Relaxed crystal structures

CuBe2AlSe4 (I-4), relaxed in r2SCAN:
{"group": "I-4", "cell": {"a": 5.377, "c": 10.659}, "sites": [["Cu", "2a", 0, 0, 0], ["Be", "2b", 0, 0, 0.5], ["Al", "2c", 0, 0.5, 0.25], ["Be", "2d", 0, 0.5, 0.75], ["Se", "8g", 0.2747, 0.2508, 0.1241]]}
